Relaxed crystal structures

Sc2Co5B4 (Fmmm), relaxed in r2SCAN:
{"group": "Fmmm", "cell": {"a": 4.907, "b": 8.78, "c": 10.549}, "sites": [["Sc", "8i", 0, 0, 0.3598], ["Co", "4a", 0, 0, 0], ["Co", "8e", 0.25, 0.25, 0], ["Co", "8f", 0.25, 0.25, 0.25], ["B", "16m", 0, 0.1499, 0.135]]}

Sc2Co5B4 (Pbam), relaxed in r2SCAN:
{"group": "Pbam", "cell": {"a": 9.246, "b": 8.249, "c": 2.866}, "sites": [["Sc", "4g", 0.3179, 0.1657, 0], ["Co", "2d", 0, 0.5, 0.5], ["Co", "4h", 0.2396, 0.9142, 0.5], ["Co", "4h", 0.0493, 0.1738, 0.5], ["B", "4g", 0.0885, 0.9684, 0], ["B", "4g", 0.4005, 0.8568, 0]]}
